Relaxed structures: amorphous Ni36Fe33Si17B14

A learned potential made each cell by melting and quenching, and DFT then relaxed it at 0 K.

A cell of the glass, with its volume free (14 B, 33 Fe, 36 Ni and 17 Si atoms), relaxed in r2SCAN:
100
Lattice="10.172 0 0 0 10.172 0 0 0 10.172" pbc="T T T"
Ni 0.303 7.348 0.089
Fe 6.012 4.436 0.304
Ni 4.391 6.419 0.349
Ni 6.388 0.114 0.473
Si 4.118 0.227 0.548
Ni 3.933 2.636 0.492
Ni 10.011 3.261 0.72
B 8.151 4.262 0.941
B 1.162 4.803 0.854
Fe 6.44 7.658 0.939
Ni 9.559 0.654 0.965
Ni 7.711 2.299 0.95
B 8.642 7.377 1.217
B 9.743 8.878 1.232
Si 1.888 2.835 1.51
Ni 9.606 5.543 1.492
Fe 1.611 9.381 1.522
Fe 3.272 4.763 1.781
Fe 1.893 6.652 1.853
Fe 3.964 8.212 1.89
Fe 5.615 1.924 2.102
B 5.724 9.263 2.126
Ni 7.275 5.746 2.178
B 5.199 6.288 2.179
Fe 7.903 9.116 2.153
B 6.935 3.641 2.257
Ni 3.037 1.061 2.407
B 3.819 2.971 2.601
Ni 9.983 7.557 2.794
Si 8.368 1.267 2.901
Ni 0.454 1.905 2.971
Ni 1.067 4.426 3.022
Fe 8.811 3.665 3.14
Ni 5.285 4.404 3.05
Ni 9.997 9.793 3.366
Ni 6.11 7.697 3.514
Ni 6.387 0.241 3.592
Ni 2.073 8.246 3.615
Ni 3.888 6.553 3.749
Fe 4.302 9.418 3.947
Si 3.302 4.373 4.221
Fe 9.292 5.779 4.178
Si 8.194 8.239 4.236
Si 7.015 5.117 4.278
Fe 4.442 2.004 4.377
Si 2.08 2.311 4.422
Fe 6.792 2.585 4.404
Si 1.479 6.263 4.394
Fe 2.105 0.088 4.588
B 8.79 2.308 4.852
Fe 8.084 0.265 5.255
Fe 0.294 3.565 5.255
Fe 0.064 8.211 5.398
B 5.966 0.843 5.532
Fe 0.121 1.012 5.462
Ni 5.332 4.491 5.671
Ni 7.59 6.743 5.846
Si 5.161 6.835 5.796
Fe 6.108 8.954 5.787
Fe 8.215 4.062 5.945
Fe 3.17 8.219 5.899
Ni 3.093 5.769 5.985
Fe 3.845 0.368 6.273
Ni 3.054 3.24 6.285
B 8.206 8.642 6.347
Fe 0.197 5.777 6.354
Ni 5.265 2.287 6.712
Si 1.357 9.489 6.834
Fe 7.753 1.9 6.917
Fe 1.575 1.591 7.258
B 4.772 8.716 7.354
Si 10.098 3.451 7.548
Fe 9.194 10.072 7.465
Si 6.514 3.772 7.72
Si 1.968 5.026 7.673
Si 8.436 5.595 7.704
Ni 6.16 5.871 7.66
Ni 1.617 7.426 7.841
Ni 9.383 7.646 7.796
Ni 5.782 0.211 7.936
Ni 4.016 6.954 8.035
Fe 6.93 8.121 8.052
Fe 4.221 4.29 8.202
Si 3.734 1.866 8.403
Fe 3.101 9.682 8.413
Ni 10.028 1.729 8.966
Ni 8.286 3.576 9.054
Ni 0.058 5.177 9.083
Si 7.897 0.994 9.198
Ni 1.937 3.358 9.243
Fe 0.606 9.435 9.213
Ni 5.931 2.257 9.254
B 5.867 6.766 9.342
Ni 4.941 8.636 9.511
Ni 2.313 5.743 9.727
Fe 8.393 8.864 9.773
Fe 7.877 6.15 9.859
Si 2.644 7.954 9.936
Fe 1.91 1.06 10.081
B 3.841 4.53 10.091

A cell of the glass, with its volume free (14 B, 33 Fe, 36 Ni and 17 Si atoms), relaxed in r2SCAN:
100
Lattice="10.1609 0 0 0 10.1609 0 0 0 10.1609" pbc="T T T"
Fe 6.775 6.426 0.326
Si 4.259 9.208 0.333
Ni 10.078 0.021 0.444
Fe 5.096 4.389 0.401
Si 8.852 7.983 0.405
Ni 7.85 0.958 0.729
Ni 9.822 2.702 0.935
Si 2.691 5.788 0.868
Si 6.117 2.343 0.965
Si 8.312 4.572 0.993
Fe 4.693 7.018 1.221
Fe 6.714 8.91 1.165
Fe 0.906 7.582 1.288
Si 1.671 1.231 1.439
Fe 2.721 3.316 1.393
Fe 0.364 5.133 1.447
Fe 4.565 0.853 1.738
Ni 2.429 9.391 1.956
Fe 8.465 6.75 2.321
Fe 6.472 5.013 2.363
B 6.395 7.188 2.356
Si 9.364 1.157 2.542
Ni 7.792 2.796 2.537
Fe 9.109 9.032 2.513
Ni 4.08 4.999 2.572
Fe 4.811 8.846 2.781
Ni 2.806 7.104 2.92
Fe 7.008 0.465 3.06
Ni 0.844 2.805 3.073
Fe 5.303 2.931 3.099
B 0.308 6.44 3.157
Fe 9.155 4.642 3.34
Fe 1.804 4.933 3.282
Ni 2.998 1.581 3.384
B 3.299 3.529 3.732
Si 0.915 8.409 3.711
Ni 5.256 6.657 3.913
Ni 0.866 0.496 3.994
B 7.057 3.932 4.041
Fe 7.162 8.384 3.964
Si 4.959 0.823 4.236
Ni 2.919 9.25 4.309
Si 7.382 5.981 4.365
Fe 9.301 2.286 4.735
B 3.636 7.419 4.715
Ni 9.326 7.129 4.797
Fe 8.909 9.776 4.848
Fe 6.923 2.137 4.916
Ni 3.614 5.249 5.017
Si 0.446 4.47 5.146
Ni 1.61 6.689 5.109
B 6.845 0.03 5.248
Ni 5.141 8.975 5.248
Fe 1.776 2.437 5.327
Ni 4.303 2.845 5.378
Fe 8.377 4.27 5.742
Ni 5.904 4.677 5.767
Ni 3.522 0.657 5.983
B 0.105 0.843 6.006
Ni 0.914 9 6.075
Si 5.463 7.029 6.302
Ni 3.272 8.173 6.499
Ni 7.602 6.462 6.575
Ni 2.01 4.754 6.732
Ni 5.832 0.946 6.784
Ni 8.236 0.974 6.805
B 4.047 4.266 6.776
Ni 6.986 8.876 6.781
Si 9.113 8.103 6.999
Fe 0.083 2.749 7.056
Fe 9.937 5.598 7.137
Si 7.1 2.943 7.165
Si 1.907 0.707 7.415
Si 1.73 6.908 7.408
Fe 2.808 2.704 7.49
Ni 3.942 6.067 7.588
B 4.25 1.38 7.808
B 8.087 4.77 7.812
Fe 10.074 0.045 8.011
B 2.011 8.879 7.996
Ni 5.103 3.157 8.149
Fe 4.156 9.571 8.122
Ni 6.181 5.388 8.299
B 1.219 3.996 8.377
Ni 8.468 6.57 8.81
Fe 5.783 7.931 8.879
Fe 7.955 9.409 8.943
Si 8.884 1.75 9.04
Fe 0.345 8.099 8.961
Ni 9.521 4.168 9.201
Ni 3.13 4.386 9.163
Fe 5.867 0.589 9.328
Fe 1.2 2.086 9.296
Ni 1.11 5.875 9.339
Ni 7.246 3.401 9.423
Ni 3.039 7.551 9.393
B 4.6 6.116 9.5
Ni 2.13 9.9 9.694
Fe 3.686 1.798 9.826
B 1.268 3.978 10.152

A cell of the glass, with its volume free (14 B, 33 Fe, 36 Ni and 17 Si atoms), relaxed in r2SCAN:
100
Lattice="10.1678 0 0 0 10.1678 0 0 0 10.1678" pbc="T T T"
Ni 0.228 4.655 0.136
B 9.947 8.28 0.103
Fe 7.928 8.048 0.285
Si 7.171 0.152 0.537
Fe 3.101 0.868 0.618
Fe 7.963 5.423 0.701
Ni 5.105 8.909 0.668
Fe 0.659 2.057 0.765
Ni 6.816 3.051 0.785
B 9.701 6.639 0.914
Fe 3.806 6.17 1.01
Ni 9.312 10.012 1.146
B 1.436 6.275 1.192
Ni 4.298 3.313 1.307
Fe 2.792 8.439 1.358
Si 6.215 7.137 1.457
Ni 5.404 1.064 1.624
B 2.471 2.41 1.743
Fe 2.11 4.413 1.89
Fe 9.159 3.28 2.009
Fe 0.548 8.03 1.998
Fe 6.056 5.089 2.208
Fe 1.611 0.358 2.452
B 9.874 1.32 2.519
Fe 0.064 5.446 2.581
Fe 8.376 7.004 2.62
Fe 7.813 1.265 2.653
Si 4.141 9.765 2.825
Si 6.034 2.862 2.908
Fe 6.855 9.101 2.854
Ni 4.526 7.501 2.954
Si 4.059 4.928 3.112
Ni 1.152 2.705 3.347
Si 2.211 6.425 3.251
Fe 9.561 9.599 3.541
Fe 3.574 2.397 3.568
Ni 7.815 4.323 3.609
Fe 2.119 8.578 3.926
B 9.857 3.994 3.968
B 0.192 7.382 3.959
Fe 5.582 0.913 4.167
Fe 6.443 6.415 4.186
Fe 9.454 1.934 4.561
Si 7.658 0.148 4.836
Ni 3.335 0.342 4.833
Fe 5.415 4.128 4.833
Ni 9.303 5.817 4.769
Si 8.283 7.898 4.788
Si 1.107 0.256 5.028
Fe 7.152 2.486 5.028
Fe 2.862 4.313 5.019
Fe 4.09 6.563 5.182
Fe 5.471 8.764 5.17
B 8.784 3.763 5.327
Ni 1.484 6.442 5.546
Ni 0.153 8.505 5.704
Ni 1.904 2.125 5.876
Ni 4.368 2.194 6.013
Fe 0.562 4.078 5.978
Ni 7.414 4.873 6.226
Ni 2.691 8.574 6.246
Fe 9.38 0.524 6.48
Ni 6.433 0.765 6.694
Si 6.474 6.902 6.719
Ni 7.614 8.859 6.684
Fe 4.968 5.123 6.949
B 2.983 5.894 6.85
Ni 8.929 6.829 6.891
Si 4.303 10.049 6.929
Fe 8.608 2.621 7.125
Si 6.185 3.044 7.073
Ni 2.936 3.807 7.316
Ni 4.457 7.619 7.49
Ni 1.28 10.155 7.55
Si 1.029 7.738 7.612
Si 9.224 4.766 7.882
B 7.972 0.258 7.985
Fe 1.301 5.381 8.011
Ni 3.121 1.53 8.087
Fe 0.722 2.843 8.106
B 7.763 7.582 8.436
Ni 9.339 8.91 8.424
Ni 7.148 4.302 8.69
Ni 6.322 9.338 8.681
Ni 7.029 1.676 8.95
Ni 4.816 3.117 8.861
Ni 3.67 5.659 8.852
Ni 3.348 9.335 8.929
Ni 9.525 1.039 9.035
Ni 9.531 6.636 9.137
B 1.551 1.17 9.218
Ni 6 6.852 9.227
Si 4.949 0.89 9.432
B 4.01 7.6 9.548
Ni 1.895 7.282 9.637
Si 8.794 3.047 9.781
Fe 2.493 3.294 9.797
Si 5.509 4.814 10.126
B 2.12 5.297 10.06
Ni 1.158 9.635 10.094

A cell of the glass, with its volume free (14 B, 33 Fe, 36 Ni and 17 Si atoms), relaxed in r2SCAN:
100
Lattice="10.173 0 0 0 10.173 0 0 0 10.173" pbc="T T T"
Si 9.637 4.079 0.093
Fe 2.166 4.647 0.12
Fe 5.309 4.914 0.205
Ni 4.87 1.223 0.904
Ni 8.759 10.102 0.864
B 9.178 6.001 1.092
Si 9.667 8.106 1.099
Ni 1.54 9.438 1.139
B 6.986 1.056 1.205
Ni 8.673 2.342 1.349
Fe 1.15 2.926 1.337
Ni 1.069 6.522 1.297
B 2.845 7.779 1.301
Fe 7.582 4.514 1.449
Si 4.941 7.235 1.456
Ni 7.32 6.901 1.647
Fe 6.387 9.191 1.593
Ni 3.694 3.405 1.709
Si 2.738 1.216 1.79
Ni 3.23 5.876 2.025
Ni 6.385 2.677 2.413
Fe 9.869 4.509 2.427
Fe 3.985 9.362 2.443
Si 0.118 1.244 2.508
B 1.9 4.366 2.466
B 5.824 0.739 2.651
Ni 5.38 5.028 2.682
Fe 7.936 0.522 3.097
Fe 9.442 6.722 3.132
Ni 1.9 7.961 3.114
Fe 9.966 9.247 3.143
Si 7.833 8.335 3.51
Ni 4.267 1.626 3.593
Ni 5.902 7.179 3.591
Ni 1.966 0.256 3.719
Fe 8.552 2.811 3.891
Ni 0.923 3.048 3.937
Fe 7.516 5.058 3.855
Fe 1.56 5.765 3.95
Fe 5.763 9.545 4.147
Fe 3.302 4.068 4.173
Si 3.921 6.334 4.165
Si 5.582 3.509 4.332
Si 9.787 4.962 4.783
Fe 6.528 1.369 4.876
Fe 10.032 0.857 4.996
Si 2.414 1.996 5.229
Ni 0.157 8.091 5.211
Si 2.431 8.085 5.319
B 6.597 8.111 5.309
Fe 3.796 0.017 5.44
Ni 8.177 6.921 5.477
Fe 8.077 9.688 5.514
Ni 4.691 7.827 5.699
Fe 5.913 5.64 5.752
B 8.29 1.681 5.929
B 1.171 6.178 5.907
Ni 7.073 3.428 5.991
Ni 4.62 2.455 6.149
Ni 9.555 3.193 6.133
Ni 1.655 4.115 6.135
B 8.1 5.009 6.109
Ni 3.193 6.043 6.365
Fe 1.633 9.995 6.456
B 9.888 9.447 6.707
Fe 5.685 10.057 6.815
Ni 9.798 5.536 7.032
Ni 6.647 7.892 7.267
Ni 2.493 1.973 7.42
Ni 1.121 7.603 7.373
Fe 10.076 1.261 7.514
Ni 7.022 1.661 7.528
Si 8.976 7.672 7.499
Fe 3.417 8.643 7.631
Si 4.977 6.207 7.861
Ni 8.168 9.765 7.858
Fe 7.464 5.8 8.009
Fe 5.881 3.822 8.059
Si 1.739 5.551 8.082
Fe 3.561 4.072 8.239
Ni 8.546 3.52 8.307
B 5.253 8.847 8.43
Ni 4.704 1.529 8.499
Fe 0.898 3.31 8.545
Si 2.203 0.219 8.854
Fe 0.064 9.313 8.953
Si 8.513 1.369 9.296
Fe 9.94 6.319 9.325
Fe 6.424 10.108 9.495
B 7.295 4.472 9.568
Ni 5.911 7.37 9.63
Si 1.739 7.84 9.593
Ni 8.116 8.079 9.634
Ni 3.569 6.593 9.653
Ni 2.791 2.181 9.863
B 4.585 3.004 9.913
Ni 0.482 1.243 10.048
Fe 6.619 2.586 9.96
B 7.794 6.07 10.046
Fe 4.017 9.17 10.103
